Relaxed structures from a DFT study of SiF3N(CH3)2 adsorbed on Si-terminated PtSi(011) (axes b < a < c)

They can include metastable forms and reference structures, such as a clean host or a free molecule. Learned potentials proposed many of the starting structures, and made any amorphous part.

A slab (C2F3H6NPt48Si49), relaxed in rev-vdW-DF2 with the first 48 atoms held:
109
Lattice="13.2958 0 0 -5.9615 11.8844 0 0 0 25" pbc="T T F"
Si 6.135 1.099 6
Si 12.101 1.52 6
Si 1.321 4.07 6
Si 7.286 4.491 6
Si -3.494 7.041 6
Si 2.472 7.462 6
Si 4.988 10.012 6
Si -2.342 10.433 6
Pt 3.877 0.831 6.859
Pt 8.06 2.352 6.859
Pt -0.938 3.802 6.859
Pt 3.245 5.323 6.859
Pt 7.544 6.773 6.859
Pt -1.569 8.294 6.859
Pt 2.729 9.744 6.859
Pt 6.912 11.265 6.859
Pt 10.164 0.376 7.21
Pt 1.167 1.826 7.21
Pt 5.35 3.347 7.21
Pt 9.648 4.797 7.21
Pt 0.535 6.318 7.21
Pt 4.834 7.768 7.21
Pt -4.279 9.289 7.21
Pt 0.019 10.739 7.21
Si 7.906 0.108 8.069
Si 10.422 2.658 8.069
Si 3.091 3.079 8.069
Si 5.607 5.629 8.069
Si -1.723 6.051 8.069
Si 0.793 8.601 8.069
Si 6.758 9.022 8.069
Si -4.021 11.572 8.069
Si 4.608 0.151 9.099
Si 7.124 2.701 9.099
Si -0.206 3.122 9.099
Si 2.31 5.672 9.099
Si 8.275 6.093 9.099
Si -2.505 8.643 9.099
Si 3.461 9.065 9.099
Si 5.977 11.615 9.099
Pt 0.567 0.984 9.958
Pt 4.866 2.433 9.958
Pt 9.049 3.955 9.958
Pt 0.051 5.405 9.958
Pt 4.234 6.926 9.958
Pt 8.533 8.376 9.958
Pt -0.58 9.897 9.958
Pt 3.719 11.347 9.958
Pt 6.949 0.47 10.273
Pt 11.175 1.969 10.259
Pt 2.137 3.448 10.264
Pt 6.358 4.944 10.269
Pt -2.679 6.416 10.262
Pt 1.555 7.905 10.276
Pt 5.802 9.387 10.264
Pt -3.276 10.884 10.265
Si 2.838 1.306 11.127
Si 8.942 1.643 11.119
Si -1.968 4.272 11.114
Si 4.124 4.612 11.128
Si 6.504 7.246 11.123
Si -0.683 7.576 11.091
Si 1.726 10.211 11.106
Si 7.788 10.555 11.124
Si -0.427 1.227 12.291
Si 5.519 1.65 12.285
Si 8.033 4.195 12.288
Si 0.708 4.632 12.297
Si 3.216 7.176 12.288
Si 9.176 7.598 12.282
Si -1.631 10.161 12.261
Si 4.392 10.566 12.283
Pt 10.54 0.995 13.034
Pt 5.709 3.959 13.046
Pt 10.008 5.412 13.026
Pt 5.198 8.378 13.05
Pt 0.369 11.322 13.037
Pt 1.542 2.443 13.05
Pt 0.896 6.934 13.115
Pt -3.916 9.894 13.069
Pt 3.563 0.437 13.22
Pt 7.82 1.892 13.194
Pt -1.25 3.398 13.194
Pt 3.009 4.891 13.209
Pt 7.231 6.372 13.202
Pt -1.794 7.846 13.18
Pt 2.441 9.364 13.222
Pt 6.689 10.817 13.207
Si 0.146 9.099 14.038
Si -1.03 5.665 14.15
Si 1.281 0.186 14.187
Si 3.809 2.736 14.172
Si 9.766 3.148 14.172
Si 4.952 6.125 14.177
Si 7.464 8.658 14.183
Si 2.703 11.653 14.152
H -2.232 9.431 15.907
H -0.669 11.331 15.915
N -0.114 9.281 16.075
H -1.641 7.773 16.204
H 1.059 11.07 16.278
C -1.501 8.829 16.466
C 0.039 10.723 16.494
F 2.559 8.784 16.627
F 0.894 6.771 16.681
Si 1.101 8.303 16.954
H -1.641 8.979 17.547
H -0.173 10.812 17.57
F 0.836 8.559 18.495

A slab (C2F3H6NPt48Si49), relaxed in rev-vdW-DF2 with the first 48 atoms held:
109
Lattice="13.2958 0 0 -5.9615 11.8844 0 0 0 25" pbc="T T F"
Si 6.135 1.099 6
Si 12.101 1.52 6
Si 1.321 4.07 6
Si 7.286 4.491 6
Si -3.494 7.041 6
Si 2.472 7.462 6
Si 4.988 10.012 6
Si -2.342 10.433 6
Pt 3.877 0.831 6.859
Pt 8.06 2.352 6.859
Pt -0.938 3.802 6.859
Pt 3.245 5.323 6.859
Pt 7.544 6.773 6.859
Pt -1.569 8.294 6.859
Pt 2.729 9.744 6.859
Pt 6.912 11.265 6.859
Pt 10.164 0.376 7.21
Pt 1.167 1.826 7.21
Pt 5.35 3.347 7.21
Pt 9.648 4.797 7.21
Pt 0.535 6.318 7.21
Pt 4.834 7.768 7.21
Pt -4.279 9.289 7.21
Pt 0.019 10.739 7.21
Si 7.906 0.108 8.069
Si 10.422 2.658 8.069
Si 3.091 3.079 8.069
Si 5.607 5.629 8.069
Si -1.723 6.051 8.069
Si 0.793 8.601 8.069
Si 6.758 9.022 8.069
Si -4.021 11.572 8.069
Si 4.608 0.151 9.099
Si 7.124 2.701 9.099
Si -0.206 3.122 9.099
Si 2.31 5.672 9.099
Si 8.275 6.093 9.099
Si -2.505 8.643 9.099
Si 3.461 9.065 9.099
Si 5.977 11.615 9.099
Pt 0.567 0.984 9.958
Pt 4.866 2.433 9.958
Pt 9.049 3.955 9.958
Pt 0.051 5.405 9.958
Pt 4.234 6.926 9.958
Pt 8.533 8.376 9.958
Pt -0.58 9.897 9.958
Pt 3.719 11.347 9.958
Pt 6.953 0.472 10.258
Pt 11.179 1.971 10.266
Pt 2.141 3.438 10.261
Pt 6.365 4.942 10.264
Pt -2.683 6.419 10.272
Pt 1.545 7.906 10.28
Pt 5.808 9.386 10.268
Pt -3.268 10.88 10.266
Si 2.847 1.296 11.121
Si 8.941 1.643 11.115
Si -1.972 4.271 11.102
Si 4.134 4.61 11.121
Si 6.512 7.242 11.127
Si -0.698 7.601 11.111
Si 1.701 10.214 11.119
Si 7.799 10.55 11.123
Si -0.427 1.214 12.286
Si 5.528 1.656 12.286
Si 8.058 4.196 12.293
Si 0.751 4.59 12.269
Si 3.234 7.163 12.288
Si 9.209 7.583 12.286
Si -1.584 10.149 12.278
Si 4.386 10.551 12.288
Pt 10.545 0.979 13.029
Pt 1.544 2.418 13.049
Pt 5.729 3.961 13.049
Pt 5.216 8.367 13.046
Pt 0.402 11.356 13.03
Pt 10.032 5.398 13.084
Pt 0.898 6.89 13.075
Pt -3.9 9.89 13.055
Pt 3.575 0.429 13.206
Pt 7.833 1.897 13.193
Pt -1.237 3.404 13.209
Pt 3.035 4.871 13.21
Pt 7.258 6.37 13.207
Pt -1.783 7.866 13.224
Pt 2.425 9.328 13.197
Pt 6.69 10.809 13.201
Si -1.003 5.693 14.056
Si 0.143 9.136 14.133
Si 1.296 0.158 14.179
Si 3.832 2.714 14.169
Si 9.757 3.115 14.16
Si 4.975 6.122 14.171
Si 7.489 8.659 14.176
Si 2.674 11.634 14.169
N -0.895 5.601 16.113
F 1.189 3.819 16.238
H 1.03 6.543 16.198
H 10.329 5.074 16.294
H -2.626 6.825 16.265
H -0.366 7.653 16.292
F -1.236 2.84 16.496
C 0.027 6.681 16.624
C -2.282 5.855 16.65
Si -0.274 4.052 16.761
H -2.254 5.872 17.75
H 0.06 6.654 17.723
F -0.207 4.238 18.334

A slab (C2F3H6NPt48Si49), relaxed in rev-vdW-DF2 with the first 48 atoms held:
109
Lattice="13.2958 0 0 -5.9615 11.8844 0 0 0 25" pbc="T T F"
Si 6.135 1.099 6
Si 12.101 1.52 6
Si 1.321 4.07 6
Si 7.286 4.491 6
Si -3.494 7.041 6
Si 2.472 7.462 6
Si 4.988 10.012 6
Si -2.342 10.433 6
Pt 3.877 0.831 6.859
Pt 8.06 2.352 6.859
Pt -0.938 3.802 6.859
Pt 3.245 5.323 6.859
Pt 7.544 6.773 6.859
Pt -1.569 8.294 6.859
Pt 2.729 9.744 6.859
Pt 6.912 11.265 6.859
Pt 10.164 0.376 7.21
Pt 1.167 1.826 7.21
Pt 5.35 3.347 7.21
Pt 9.648 4.797 7.21
Pt 0.535 6.318 7.21
Pt 4.834 7.768 7.21
Pt -4.279 9.289 7.21
Pt 0.019 10.739 7.21
Si 7.906 0.108 8.069
Si 10.422 2.658 8.069
Si 3.091 3.079 8.069
Si 5.607 5.629 8.069
Si -1.723 6.051 8.069
Si 0.793 8.601 8.069
Si 6.758 9.022 8.069
Si -4.021 11.572 8.069
Si 4.608 0.151 9.099
Si 7.124 2.701 9.099
Si -0.206 3.122 9.099
Si 2.31 5.672 9.099
Si 8.275 6.093 9.099
Si -2.505 8.643 9.099
Si 3.461 9.065 9.099
Si 5.977 11.615 9.099
Pt 0.567 0.984 9.958
Pt 4.866 2.433 9.958
Pt 9.049 3.955 9.958
Pt 0.051 5.405 9.958
Pt 4.234 6.926 9.958
Pt 8.533 8.376 9.958
Pt -0.58 9.897 9.958
Pt 3.719 11.347 9.958
Pt 6.953 0.471 10.258
Pt 11.179 1.971 10.266
Pt 2.141 3.438 10.261
Pt 6.365 4.942 10.264
Pt -2.683 6.419 10.271
Pt 1.545 7.906 10.28
Pt 5.807 9.386 10.268
Pt -3.268 10.88 10.266
Si 2.847 1.296 11.121
Si 8.941 1.643 11.115
Si -1.972 4.271 11.102
Si 4.134 4.61 11.121
Si 6.512 7.242 11.127
Si -0.698 7.601 11.111
Si 1.701 10.214 11.119
Si 7.799 10.55 11.123
Si -0.426 1.215 12.286
Si 5.528 1.656 12.286
Si 8.059 4.195 12.294
Si 0.751 4.591 12.27
Si 3.234 7.164 12.288
Si 9.209 7.583 12.285
Si -1.585 10.149 12.278
Si 4.386 10.551 12.288
Pt 10.545 0.979 13.029
Pt 1.544 2.419 13.049
Pt 5.73 3.961 13.049
Pt 5.216 8.368 13.045
Pt 0.402 11.357 13.03
Pt 10.032 5.399 13.082
Pt 0.898 6.891 13.077
Pt -3.901 9.891 13.054
Pt 3.575 0.429 13.205
Pt 7.834 1.897 13.193
Pt -1.238 3.405 13.209
Pt 3.035 4.872 13.209
Pt 7.258 6.37 13.207
Pt -1.784 7.867 13.224
Pt 2.425 9.328 13.198
Pt 6.691 10.809 13.201
Si -1.005 5.694 14.058
Si 0.143 9.136 14.133
Si 1.296 0.159 14.179
Si 3.833 2.714 14.168
Si 9.758 3.114 14.162
Si 4.976 6.122 14.171
Si 7.489 8.659 14.176
Si 2.674 11.634 14.17
N -0.906 5.597 16.115
F 1.235 3.886 16.233
H 0.985 6.602 16.215
H 10.336 4.997 16.292
H -2.679 6.76 16.267
H -0.447 7.663 16.303
F -1.156 2.824 16.475
C -2.302 5.801 16.65
C -0.023 6.705 16.635
Si -0.236 4.065 16.754
H -2.276 5.817 17.749
H 0.004 6.676 17.734
F -0.178 4.241 18.329

A slab (C2F3H6NPt48Si49), relaxed in rev-vdW-DF2 with the first 48 atoms held:
109
Lattice="13.2958 0 0 -5.9615 11.8844 0 0 0 25" pbc="T T F"
Si 6.135 1.099 6
Si 12.101 1.52 6
Si 1.321 4.07 6
Si 7.286 4.491 6
Si -3.494 7.041 6
Si 2.472 7.462 6
Si 4.988 10.012 6
Si -2.342 10.433 6
Pt 3.877 0.831 6.859
Pt 8.06 2.352 6.859
Pt -0.938 3.802 6.859
Pt 3.245 5.323 6.859
Pt 7.544 6.773 6.859
Pt -1.569 8.294 6.859
Pt 2.729 9.744 6.859
Pt 6.912 11.265 6.859
Pt 10.164 0.376 7.21
Pt 1.167 1.826 7.21
Pt 5.35 3.347 7.21
Pt 9.648 4.797 7.21
Pt 0.535 6.318 7.21
Pt 4.834 7.768 7.21
Pt -4.279 9.289 7.21
Pt 0.019 10.739 7.21
Si 7.906 0.108 8.069
Si 10.422 2.658 8.069
Si 3.091 3.079 8.069
Si 5.607 5.629 8.069
Si -1.723 6.051 8.069
Si 0.793 8.601 8.069
Si 6.758 9.022 8.069
Si -4.021 11.572 8.069
Si 4.608 0.151 9.099
Si 7.124 2.701 9.099
Si -0.206 3.122 9.099
Si 2.31 5.672 9.099
Si 8.275 6.093 9.099
Si -2.505 8.643 9.099
Si 3.461 9.065 9.099
Si 5.977 11.615 9.099
Pt 0.567 0.984 9.958
Pt 4.866 2.433 9.958
Pt 9.049 3.955 9.958
Pt 0.051 5.405 9.958
Pt 4.234 6.926 9.958
Pt 8.533 8.376 9.958
Pt -0.58 9.897 9.958
Pt 3.719 11.347 9.958
Pt 6.952 0.473 10.259
Pt 11.177 1.968 10.262
Pt 2.143 3.437 10.265
Pt 6.365 4.941 10.264
Pt -2.686 6.419 10.276
Pt 1.546 7.908 10.272
Pt 5.81 9.385 10.269
Pt -3.266 10.88 10.264
Si 2.849 1.295 11.124
Si 8.941 1.642 11.114
Si -1.977 4.272 11.092
Si 4.136 4.608 11.127
Si 6.514 7.24 11.128
Si -0.702 7.606 11.105
Si 1.701 10.216 11.119
Si 7.802 10.548 11.123
Si -0.417 1.211 12.283
Si 5.53 1.655 12.291
Si 8.064 4.196 12.298
Si 0.759 4.584 12.261
Si 3.242 7.159 12.285
Si 9.214 7.579 12.288
Si -1.58 10.15 12.283
Si 4.39 10.548 12.289
Pt 10.553 0.975 13.026
Pt 0.901 6.893 13.035
Pt 5.22 8.364 13.046
Pt -3.897 9.889 13.05
Pt 0.405 11.354 13.033
Pt 1.545 2.422 13.069
Pt 5.733 3.96 13.051
Pt 10.037 5.396 13.115
Pt 3.576 0.431 13.208
Pt 7.839 1.893 13.194
Pt -1.236 3.401 13.182
Pt 3.034 4.867 13.22
Pt 7.264 6.369 13.209
Pt -1.779 7.867 13.222
Pt 2.426 9.325 13.194
Pt 6.694 10.807 13.202
Si -0.986 5.698 14.038
Si 1.299 0.155 14.183
Si 3.833 2.715 14.187
Si 9.766 3.106 14.152
Si 4.979 6.117 14.173
Si 7.496 8.659 14.177
Si 0.15 9.128 14.151
Si 2.676 11.627 14.172
H 0.362 3.717 15.909
H 1.381 5.957 15.91
N -0.704 5.554 16.075
H -1.386 3.519 16.215
H 0.388 7.395 16.269
C -0.497 4.11 16.471
C 0.525 6.328 16.49
F -2.324 7.737 16.626
F 9.895 5.357 16.68
Si -2.115 6.216 16.954
H -0.297 4.055 17.551
H 0.701 6.179 17.565
F -1.77 6.092 18.495
